Relaxed structures from a DFT study of interstitial Ti in SiC (P63mc)

They can include metastable forms and reference structures, such as a clean host or a free molecule. Learned potentials proposed many of the starting structures, and made any amorphous part.

A periodic cell (C200Si200Ti, charge +2, net moment 2 μB), relaxed in HSE06:
401
Lattice="15.3638 0 0 -7.6819 13.3055 0 0 0 20.1123" pbc="T T T"
C 9.218 5.21 1.836
C -2.976 10.701 1.836
C 6.048 10.701 1.836
C 3.076 0.002 1.884
C 6.157 0.011 1.877
C 9.218 0 1.879
C 12.279 0.011 1.877
C 15.36 0.002 1.884
C 7.679 2.646 1.877
C 10.757 2.646 1.877
C -1.537 2.661 1.883
C 1.536 2.662 1.884
C 4.61 2.661 1.883
C 0 5.322 1.884
C 3.072 5.322 1.884
C 6.146 5.319 1.884
C 12.291 5.319 1.884
C -4.607 7.983 1.892
C -1.533 7.986 1.884
C 1.536 7.985 1.883
C 4.606 7.986 1.884
C 7.68 7.983 1.892
C -6.146 10.647 1.892
C 0.015 10.65 1.877
C 3.058 10.65 1.877
Si 9.218 6.893 2.392
Si -4.433 9.859 2.392
Si 7.506 9.859 2.392
Si 0 1.783 2.514
Si 3.073 1.783 2.514
Si 6.145 1.774 2.512
Si 9.218 1.767 2.512
Si 12.291 1.774 2.512
Si -1.529 4.431 2.514
Si 1.536 4.436 2.514
Si 4.602 4.432 2.514
Si 7.656 4.395 2.514
Si 10.78 4.395 2.514
Si -3.052 7.085 2.519
Si 0.007 7.093 2.514
Si 3.066 7.093 2.514
Si 6.125 7.085 2.519
Si -1.488 9.756 2.514
Si 1.536 9.758 2.512
Si 4.561 9.756 2.514
Si -6.146 12.443 2.519
Si 0.006 12.423 2.512
Si 3.066 12.423 2.512
Si -3.051 12.461 2.514
Si 6.123 12.461 2.514
Ti 9.218 8.871 3.405
C -0.001 1.78 4.405
C 3.074 1.78 4.405
C 6.145 1.775 4.404
C 9.218 1.773 4.404
C 12.291 1.775 4.404
C -1.532 4.432 4.405
C 1.536 4.436 4.405
C 4.605 4.432 4.405
C 7.679 4.428 4.403
C 10.757 4.428 4.403
C 9.218 7.05 4.433
C -3.047 7.082 4.407
C 0.005 7.095 4.405
C 3.067 7.095 4.405
C 6.119 7.082 4.407
C -4.569 9.781 4.433
C -1.529 9.759 4.403
C 1.536 9.757 4.404
C 4.601 9.759 4.403
C 7.641 9.781 4.433
C -6.146 12.449 4.407
C -3.068 12.425 4.403
C 0.001 12.42 4.404
C 3.071 12.42 4.404
C 6.14 12.425 4.403
Si -0.012 0.019 5.035
Si 3.085 0.019 5.036
Si 6.154 0.006 5.033
Si 9.218 0 5.031
Si 12.282 0.006 5.033
Si -1.537 2.661 5.031
Si 1.536 2.665 5.031
Si 4.61 2.661 5.031
Si 7.682 2.651 5.033
Si 10.755 2.651 5.033
Si -3.063 5.303 5.036
Si 0.003 5.321 5.031
Si 3.07 5.321 5.031
Si 6.135 5.303 5.036
Si -1.515 7.985 5.036
Si 1.536 7.984 5.031
Si 4.587 7.985 5.036
Si 0.009 10.65 5.033
Si 3.063 10.65 5.033
Si 9.218 5.281 5.05
Si -4.526 7.935 5.097
Si 7.598 7.935 5.097
Si -6.146 10.741 5.097
Si -3.037 10.666 5.05
Si 6.109 10.666 5.05
C -0.002 0.002 6.916
C 3.075 0.002 6.916
C 6.147 0.001 6.915
C 9.218 0 6.914
C 12.29 0.001 6.915
C -1.537 2.661 6.914
C 1.536 2.662 6.914
C 4.609 2.661 6.914
C 7.682 2.66 6.915
C 10.755 2.66 6.915
C -3.072 5.32 6.916
C 0 5.322 6.914
C 3.072 5.322 6.914
C 6.145 5.32 6.916
C 9.218 5.317 6.923
C -4.603 7.98 6.941
C -1.534 7.985 6.916
C 1.536 7.984 6.914
C 4.607 7.985 6.916
C 7.676 7.98 6.941
C -3.068 10.647 6.923
C 0.001 10.645 6.915
C 3.071 10.645 6.915
C 6.141 10.648 6.923
C -6.146 10.652 6.941
Si 1.536 0.891 7.548
Si 4.612 0.891 7.549
Si 7.683 0.887 7.548
Si 10.753 0.887 7.548
Si 13.824 0.891 7.549
Si 0 3.549 7.546
Si 3.072 3.549 7.546
Si 6.144 3.544 7.549
Si 12.292 3.544 7.549
Si -1.533 6.208 7.548
Si 1.536 6.209 7.546
Si 4.606 6.208 7.548
Si 0.004 8.872 7.549
Si 3.068 8.872 7.549
Si 1.536 11.534 7.548
Si 9.218 3.539 7.553
Si 7.678 6.194 7.562
Si 10.758 6.194 7.562
Si -3.057 8.875 7.562
Si 6.13 8.875 7.562
Si 9.218 8.871 7.559
Si -4.597 11.543 7.562
Si -1.528 11.537 7.553
Si 4.601 11.537 7.553
Si 7.67 11.543 7.562
C 1.536 0.887 9.436
C 4.61 0.888 9.436
C 7.682 0.887 9.436
C 10.754 0.887 9.436
C 13.827 0.888 9.436
C 0 3.549 9.435
C 3.073 3.549 9.435
C 6.145 3.548 9.436
C 9.218 3.547 9.438
C 12.291 3.548 9.436
C -1.537 6.21 9.436
C 1.536 6.21 9.435
C 4.609 6.21 9.436
C 7.682 6.207 9.442
C 10.755 6.207 9.442
C -3.071 8.872 9.442
C 0 8.871 9.436
C 3.072 8.871 9.436
C 6.143 8.872 9.442
C 9.218 8.871 9.439
C -4.607 11.533 9.442
C -1.535 11.533 9.438
C 1.536 11.532 9.436
C 4.608 11.533 9.438
C 7.68 11.533 9.442
Si -0.001 0.004 10.062
Si 3.073 0.004 10.062
Si 6.146 0.002 10.06
Si 9.218 0 10.058
Si 12.29 0.002 10.06
Si -1.535 2.662 10.059
Si 1.536 2.663 10.058
Si 4.608 2.662 10.059
Si 7.681 2.66 10.06
Si 10.756 2.66 10.06
Si -3.07 5.32 10.062
Si 0.001 5.322 10.058
Si 3.072 5.322 10.058
Si 6.143 5.32 10.062
Si 9.218 5.319 10.065
Si -4.607 7.983 10.064
Si -1.533 7.982 10.062
Si 1.536 7.982 10.059
Si 4.605 7.982 10.062
Si 7.68 7.982 10.064
Si -6.146 10.647 10.064
Si -3.069 10.647 10.065
Si 0.002 10.645 10.06
Si 3.071 10.645 10.06
Si 6.142 10.647 10.065
C 0 0.001 11.944
C 3.073 0.001 11.944
C 6.145 0.001 11.942
C 9.218 0 11.941
C 12.291 0.001 11.942
C -1.536 2.662 11.942
C 1.536 2.662 11.942
C 4.608 2.662 11.942
C 7.681 2.662 11.942
C 10.755 2.662 11.942
C -3.072 5.322 11.944
C 0 5.322 11.942
C 3.072 5.322 11.942
C 6.145 5.322 11.944
C 9.218 5.322 11.945
C -4.609 7.984 11.945
C -1.536 7.983 11.944
C 1.536 7.983 11.942
C 4.608 7.983 11.944
C 7.682 7.984 11.945
C -6.146 10.645 11.945
C -3.072 10.645 11.945
C 0 10.644 11.942
C 3.073 10.644 11.942
C 6.145 10.645 11.945
Si 0 1.776 12.571
Si 3.072 1.776 12.571
Si 6.145 1.775 12.569
Si 9.218 1.774 12.569
Si 12.292 1.775 12.569
Si -1.535 4.435 12.571
Si 1.536 4.436 12.571
Si 4.608 4.435 12.571
Si 7.681 4.435 12.571
Si 10.756 4.435 12.571
Si -3.071 7.096 12.572
Si 0.001 7.096 12.571
Si 3.072 7.096 12.571
Si 6.144 7.096 12.572
Si 9.218 7.096 12.572
Si -4.609 9.758 12.572
Si -1.535 9.757 12.571
Si 1.536 9.757 12.569
Si 4.608 9.757 12.571
Si 7.681 9.758 12.572
Si -6.146 12.42 12.572
Si -3.073 12.42 12.571
Si 0 12.419 12.569
Si 3.072 12.419 12.569
Si 6.145 12.42 12.571
C 0 1.775 14.462
C 3.072 1.775 14.462
C 6.144 1.775 14.459
C 9.218 1.775 14.46
C 12.292 1.775 14.459
C -1.536 4.436 14.462
C 1.536 4.436 14.463
C 4.608 4.436 14.462
C 7.681 4.436 14.462
C 10.755 4.436 14.462
C -3.073 7.097 14.463
C 0 7.096 14.462
C 3.072 7.096 14.462
C 6.145 7.097 14.463
C 9.218 7.097 14.463
C -4.609 9.758 14.463
C -1.536 9.757 14.462
C 1.536 9.756 14.459
C 4.609 9.757 14.462
C 7.682 9.758 14.463
C -6.146 12.419 14.463
C -3.073 12.419 14.462
C 0 12.419 14.46
C 3.073 12.419 14.46
C 6.146 12.419 14.462
Si 0 0.002 15.08
Si 3.073 0.002 15.08
Si 6.146 0.002 15.076
Si 9.218 0 15.077
Si 12.291 0.002 15.076
Si -1.536 2.662 15.08
Si 1.536 2.662 15.081
Si 4.609 2.662 15.08
Si 7.681 2.66 15.076
Si 10.756 2.66 15.076
Si -3.072 5.322 15.08
Si 0 5.322 15.081
Si 3.072 5.322 15.081
Si 6.144 5.322 15.08
Si 9.218 5.321 15.078
Si -4.609 7.983 15.078
Si -1.535 7.983 15.08
Si 1.536 7.983 15.08
Si 4.608 7.983 15.08
Si 7.681 7.983 15.078
Si -6.146 10.646 15.078
Si -3.072 10.645 15.078
Si 0.002 10.644 15.076
Si 3.071 10.644 15.076
Si 6.144 10.645 15.078
C 0 0.002 16.969
C 3.073 0.002 16.969
C 6.146 0.003 16.962
C 9.218 0 16.963
C 12.291 0.003 16.962
C -1.536 2.662 16.968
C 1.536 2.662 16.969
C 4.609 2.662 16.968
C 7.679 2.66 16.962
C 10.757 2.66 16.962
C -3.072 5.322 16.969
C 0 5.322 16.969
C 3.072 5.322 16.969
C 6.144 5.322 16.969
C 9.218 5.321 16.969
C -4.609 7.983 16.969
C -1.536 7.983 16.969
C 1.536 7.983 16.968
C 4.608 7.983 16.969
C 7.681 7.983 16.969
C -6.146 10.645 16.969
C -3.071 10.646 16.969
C 0.002 10.644 16.962
C 3.07 10.644 16.962
C 6.144 10.646 16.969
Si 1.536 0.889 17.593
Si 4.61 0.889 17.591
Si 7.683 0.887 17.587
Si 10.754 0.887 17.587
Si 13.826 0.889 17.591
Si 0 3.549 17.594
Si 3.072 3.549 17.594
Si 6.145 3.547 17.591
Si 9.218 3.539 17.579
Si 12.291 3.547 17.591
Si -1.535 6.209 17.593
Si 1.536 6.209 17.594
Si 4.607 6.209 17.593
Si 7.679 6.207 17.586
Si 10.757 6.207 17.586
Si -3.07 8.87 17.586
Si 0.001 8.871 17.591
Si 3.071 8.871 17.591
Si 6.142 8.87 17.586
Si 9.218 8.871 17.585
Si -4.609 11.535 17.586
Si -1.528 11.537 17.579
Si 1.536 11.533 17.587
Si 4.601 11.537 17.579
Si 7.681 11.535 17.586
C 1.536 0.887 19.49
C 4.61 0.887 19.487
C 7.684 0.886 19.481
C 10.753 0.886 19.481
C 13.826 0.888 19.487
C 0 3.548 19.489
C 3.073 3.548 19.489
C 6.146 3.547 19.487
C 9.218 3.53 19.469
C 12.29 3.547 19.487
C -1.537 6.21 19.49
C 1.536 6.21 19.489
C 4.609 6.21 19.49
C 7.682 6.207 19.488
C 10.754 6.206 19.488
C -3.07 8.872 19.488
C 0.001 8.872 19.487
C 3.072 8.872 19.487
C 6.143 8.872 19.488
C 9.218 8.871 19.488
C -4.606 11.533 19.488
C -1.52 11.541 19.469
C 1.536 11.534 19.481
C 4.593 11.541 19.469
C 7.679 11.533 19.488
Si -0.002 0.007 20.104
Si 3.074 0.007 20.104
Si 6.15 0.006 20.099
Si 9.218 0 20.102
Si 12.286 0.006 20.099
Si -1.535 2.662 20.106
Si 1.536 2.664 20.107
Si 4.608 2.662 20.106
Si 7.679 2.654 20.099
Si 10.757 2.654 20.099
Si -3.068 5.318 20.104
Si 0.002 5.321 20.107
Si 3.071 5.321 20.107
Si 6.14 5.318 20.104
Si 9.218 5.292 20.055
Si -4.608 7.983 20.085
Si -1.53 7.982 20.104
Si 1.536 7.983 20.106
Si 4.602 7.982 20.104
Si 7.68 7.983 20.085
Si -6.146 10.646 20.085
Si 0.007 10.646 20.099
Si 3.065 10.646 20.099
Si -3.046 10.66 20.055
Si 6.119 10.66 20.055

A periodic cell (C200Si200Ti, charge +1, net moment 3 μB), relaxed in HSE06:
401
Lattice="15.3638 0 0 -7.6819 13.3055 0 0 0 20.1123" pbc="T T T"
Si 3.072 5.322 -0.002
Si 1.536 7.983 -0.002
C 0.002 0.001 1.877
C 3.07 0.001 1.877
C 6.144 -0.001 1.886
C 9.218 0.001 1.887
C 12.292 -0.001 1.886
C -1.537 2.661 1.885
C 1.536 2.662 1.884
C 4.609 2.661 1.885
C 7.682 2.661 1.887
C 10.754 2.661 1.887
C -3.072 5.322 1.885
C 0 5.322 1.885
C 3.072 5.322 1.885
C 6.145 5.322 1.885
C 9.218 5.323 1.886
C -4.607 7.984 1.877
C -1.536 7.983 1.884
C 1.536 7.983 1.885
C 4.608 7.983 1.884
C 7.679 7.984 1.877
C -6.146 10.644 1.878
C -3.073 10.641 1.877
C 0 10.644 1.885
C 3.072 10.644 1.885
C 6.145 10.641 1.877
Si 0.001 1.774 2.509
Si 3.072 1.774 2.509
Si 6.144 1.776 2.509
Si 9.218 1.774 2.513
Si 12.292 1.776 2.509
Si -1.536 4.436 2.512
Si 1.536 4.435 2.512
Si 4.608 4.436 2.512
Si 7.68 4.435 2.509
Si 10.757 4.435 2.509
Si -3.073 7.097 2.509
Si 0 7.096 2.512
Si 3.072 7.096 2.512
Si 6.145 7.097 2.509
Si 9.218 7.105 2.496
Si -4.61 9.758 2.504
Si -1.537 9.757 2.509
Si 1.536 9.756 2.512
Si 4.609 9.757 2.509
Si 7.682 9.758 2.504
Si -6.146 12.418 2.504
Si -3.081 12.414 2.496
Si 0.001 12.416 2.509
Si 3.072 12.416 2.509
Si 6.153 12.414 2.496
C 0 1.773 4.403
C 3.072 1.773 4.403
C 6.144 1.773 4.407
C 9.218 1.774 4.414
C 12.292 1.773 4.407
C -1.537 4.435 4.407
C 1.536 4.435 4.405
C 4.609 4.435 4.407
C 7.682 4.436 4.407
C 10.754 4.436 4.407
C -3.074 7.097 4.403
C 0 7.096 4.405
C 3.073 7.096 4.406
C 6.146 7.097 4.403
C 9.218 7.115 4.382
C -4.611 9.758 4.396
C -1.538 9.757 4.403
C 1.536 9.758 4.407
C 4.61 9.757 4.403
C 7.683 9.758 4.396
C -6.146 12.416 4.396
C -3.09 12.409 4.382
C -0.001 12.418 4.407
C 3.074 12.418 4.407
C 6.162 12.409 4.382
Si 9.218 0.001 5.026
Si -1.532 2.662 5.025
Si 1.536 2.661 5.024
Si 4.604 2.662 5.025
Si 7.682 2.661 5.026
Si 10.754 2.661 5.026
Si -3.07 5.326 5.025
Si 0.001 5.323 5.026
Si 3.071 5.323 5.026
Si 6.142 5.326 5.025
Si 9.218 5.352 4.977
Si -4.608 7.99 5.016
Si -1.536 7.983 5.024
Si 1.536 7.982 5.026
Si 4.609 7.983 5.024
Si 7.68 7.99 5.016
Si -6.146 10.644 5.018
Si -3.078 10.639 5.016
Si -0.002 10.64 5.025
Si 3.074 10.64 5.025
Si 6.15 10.639 5.016
Si -7.675 13.303 5.016
Si -4.616 13.303 5.016
Si -1.563 13.29 4.977
Si 4.635 13.29 4.977
C -1.531 2.659 6.914
C 1.536 2.66 6.912
C 4.604 2.659 6.914
C 7.677 2.664 6.937
C 10.759 2.664 6.937
C -3.072 5.327 6.914
C 0 5.322 6.913
C 3.072 5.322 6.913
C 6.144 5.327 6.914
C 9.218 5.436 6.856
C -4.606 8 6.904
C -1.537 7.984 6.912
C 1.536 7.982 6.913
C 4.61 7.984 6.912
C 7.679 8 6.904
C -6.146 10.644 6.906
C -3.086 10.633 6.905
C -0.004 10.641 6.914
C 3.077 10.641 6.914
C 6.158 10.633 6.905
C -1.635 13.248 6.856
C 4.707 13.248 6.856
C -7.666 13.3 6.905
C -4.625 13.3 6.905
C 1.536 13.3 6.937
Si 7.497 0.78 7.464
Si 10.939 0.78 7.464
Si 1.536 0.886 7.54
Si 4.564 0.886 7.542
Si 13.872 0.886 7.542
Si 0.005 3.551 7.543
Si 3.067 3.551 7.543
Si 9.218 3.761 7.464
Si -1.531 6.213 7.543
Si 1.536 6.209 7.543
Si 4.604 6.213 7.543
Si 7.66 6.248 7.542
Si 10.776 6.248 7.542
Si -3.073 8.87 7.54
Si -0.001 8.864 7.543
Si 3.073 8.864 7.543
Si 6.146 8.87 7.54
Si 9.218 8.877 7.54
Si -4.615 11.528 7.54
Si -1.56 11.493 7.542
Si 4.632 11.493 7.542
Si 7.688 11.528 7.54
Si 6.129 3.557 7.553
Si 12.307 3.557 7.553
Si 1.536 11.513 7.553
Ti 9.218 1.774 8.452
C 7.6 0.839 9.443
C 10.836 0.84 9.443
C 1.536 0.887 9.432
C 4.593 0.883 9.431
C 13.843 0.883 9.431
C 0.005 3.549 9.434
C 3.068 3.549 9.434
C 6.123 3.561 9.439
C 9.218 3.643 9.443
C 12.313 3.561 9.439
C -1.533 6.213 9.434
C 1.536 6.209 9.434
C 4.605 6.213 9.434
C 7.677 6.225 9.431
C 10.759 6.225 9.431
C -3.073 8.87 9.432
C -0.001 8.865 9.434
C 3.074 8.865 9.434
C 6.145 8.87 9.432
C 9.218 8.873 9.432
C -4.612 11.53 9.432
C -1.548 11.519 9.431
C 1.536 11.505 9.439
C 4.62 11.519 9.431
C 7.684 11.53 9.432
Si -1.521 2.659 10.06
Si 1.536 2.66 10.057
Si 4.593 2.659 10.06
Si 7.627 2.693 10.102
Si 10.81 2.693 10.102
Si -3.067 5.336 10.06
Si 0.002 5.323 10.057
Si 3.071 5.323 10.057
Si 6.14 5.336 10.06
Si 9.218 5.367 10.073
Si -4.608 7.994 10.059
Si -1.537 7.983 10.057
Si 1.536 7.981 10.057
Si 4.609 7.983 10.057
Si 7.68 7.994 10.059
Si -6.146 10.644 10.058
Si -3.082 10.637 10.059
Si -0.01 10.632 10.06
Si 3.082 10.632 10.06
Si 6.154 10.637 10.059
Si 1.536 13.242 10.102
Si -7.672 13.301 10.059
Si -4.62 13.301 10.059
Si -1.575 13.283 10.073
Si 4.648 13.283 10.073
C -1.534 2.659 11.942
C 1.536 2.66 11.942
C 4.606 2.659 11.942
C -3.073 5.325 11.942
C 0 5.322 11.941
C 3.073 5.322 11.941
C 6.145 5.325 11.942
C -4.61 7.986 11.944
C -1.537 7.983 11.942
C 1.536 7.983 11.941
C 4.609 7.983 11.942
C 7.682 7.986 11.944
C -6.146 10.644 11.943
C -3.076 10.643 11.944
C -0.003 10.643 11.942
C 3.075 10.643 11.942
C 6.148 10.643 11.944
C -7.68 13.304 11.944
C -4.612 13.304 11.944
C 7.679 2.663 11.957
C 10.758 2.663 11.957
C 9.218 5.335 11.952
C -1.548 13.299 11.952
C 1.536 13.302 11.957
C 4.62 13.299 11.952
Si 0.003 1.772 12.574
Si 3.07 1.772 12.574
Si 6.135 1.768 12.579
Si 9.218 1.774 12.571
Si 12.302 1.768 12.579
Si -1.535 4.436 12.572
Si 1.536 4.435 12.572
Si 4.608 4.436 12.572
Si 7.681 4.447 12.579
Si 10.755 4.447 12.579
Si -3.073 7.1 12.574
Si 0 7.096 12.572
Si 3.073 7.096 12.572
Si 6.145 7.1 12.574
Si 9.218 7.106 12.58
Si -4.611 9.758 12.575
Si -1.54 9.756 12.574
Si 1.536 9.756 12.572
Si 4.612 9.755 12.574
Si 7.683 9.758 12.575
Si -6.146 12.417 12.575
Si -3.082 12.413 12.58
Si -0.01 12.412 12.579
Si 3.083 12.412 12.579
Si 6.154 12.413 12.58
C 0 1.773 14.463
C 3.072 1.773 14.463
C 6.144 1.773 14.465
C 9.218 1.774 14.46
C 12.292 1.773 14.465
C -1.537 4.435 14.462
C 1.536 4.435 14.462
C 4.609 4.435 14.462
C 7.682 4.436 14.465
C 10.754 4.436 14.465
C -3.073 7.097 14.463
C 0 7.096 14.462
C 3.073 7.096 14.462
C 6.146 7.097 14.463
C 9.218 7.099 14.468
C -4.61 9.757 14.464
C -1.537 9.757 14.463
C 1.536 9.758 14.462
C 4.61 9.757 14.463
C 7.682 9.757 14.464
C -6.146 12.418 14.464
C -3.076 12.417 14.468
C -0.001 12.418 14.465
C 3.074 12.418 14.465
C 6.148 12.417 14.468
Si 0.001 0 15.087
Si 3.071 0 15.087
Si 9.218 -0.001 15.085
Si -1.535 2.661 15.086
Si 1.536 2.662 15.085
Si 4.607 2.661 15.086
Si 7.681 2.661 15.085
Si 10.755 2.661 15.085
Si -3.072 5.323 15.086
Si 0 5.322 15.084
Si 3.072 5.322 15.084
Si 6.144 5.323 15.086
Si 9.218 5.325 15.087
Si -4.609 7.984 15.087
Si -1.536 7.983 15.085
Si 1.536 7.983 15.084
Si 4.608 7.983 15.085
Si 7.681 7.984 15.087
Si -6.146 10.644 15.086
Si -3.074 10.643 15.087
Si -0.001 10.643 15.086
Si 3.073 10.643 15.086
Si 6.146 10.643 15.087
Si -1.539 13.304 15.087
Si 4.611 13.304 15.087
C 0 0 16.971
C 3.072 0 16.971
C 6.145 0 16.971
C 9.218 0 16.97
C 12.291 0 16.971
C -1.537 2.661 16.97
C 1.536 2.662 16.969
C 4.609 2.661 16.97
C 7.682 2.661 16.97
C 10.754 2.661 16.97
C -3.073 5.322 16.97
C 0 5.322 16.969
C 3.072 5.322 16.969
C 6.145 5.322 16.97
C 9.218 5.322 16.971
C -4.609 7.983 16.971
C -1.536 7.983 16.969
C 1.536 7.983 16.969
C 4.608 7.983 16.969
C 7.681 7.983 16.971
C -6.146 10.644 16.969
C -3.073 10.644 16.971
C 0 10.644 16.97
C 3.072 10.644 16.97
C 6.145 10.644 16.971
Si 1.536 0.888 17.597
Si 4.609 0.887 17.598
Si 7.682 0.887 17.598
Si 10.755 0.887 17.598
Si 13.827 0.887 17.598
Si 0 3.549 17.598
Si 3.072 3.549 17.598
Si 6.145 3.548 17.598
Si 9.218 3.548 17.598
Si 12.291 3.548 17.598
Si -1.536 6.209 17.598
Si 1.536 6.209 17.598
Si 4.608 6.209 17.598
Si 7.681 6.209 17.598
Si 10.755 6.209 17.598
Si -3.072 8.87 17.597
Si 0 8.87 17.598
Si 3.072 8.87 17.598
Si 6.144 8.87 17.597
Si 9.218 8.87 17.597
Si -4.609 11.531 17.597
Si -1.536 11.531 17.598
Si 1.536 11.531 17.598
Si 4.609 11.531 17.598
Si 7.682 11.531 17.597
C 1.536 0.889 19.487
C 4.609 0.887 19.49
C 7.682 0.887 19.491
C 10.754 0.887 19.491
C 13.827 0.887 19.49
C 0 3.548 19.49
C 3.073 3.548 19.49
C 6.146 3.548 19.491
C 9.218 3.548 19.491
C 12.29 3.548 19.491
C -1.536 6.209 19.49
C 1.536 6.209 19.49
C 4.609 6.209 19.49
C 7.681 6.208 19.49
C 10.755 6.208 19.49
C -3.072 8.869 19.487
C 0 8.87 19.49
C 3.072 8.87 19.49
C 6.144 8.869 19.487
C 9.218 8.87 19.487
C -4.609 11.531 19.487
C -1.536 11.531 19.49
C 1.536 11.532 19.491
C 4.608 11.531 19.49
C 7.681 11.531 19.487
Si 0.001 0.001 20.104
Si 3.071 0.001 20.104
Si 6.145 0 20.108
Si 9.218 0 20.109
Si 12.291 0 20.108
Si -1.536 2.661 20.109
Si 1.536 2.661 20.109
Si 4.609 2.661 20.109
Si 7.682 2.661 20.109
Si 10.754 2.661 20.109
Si -3.073 5.322 20.109
Si 0 5.322 20.11
Si 6.145 5.322 20.109
Si 9.218 5.322 20.108
Si -4.608 7.984 20.104
Si -1.536 7.983 20.109
Si 4.608 7.983 20.109
Si 7.68 7.984 20.104
Si -6.146 10.644 20.105
Si -3.073 10.643 20.104
Si 0 10.644 20.109
Si 3.072 10.644 20.109
Si 6.145 10.643 20.104
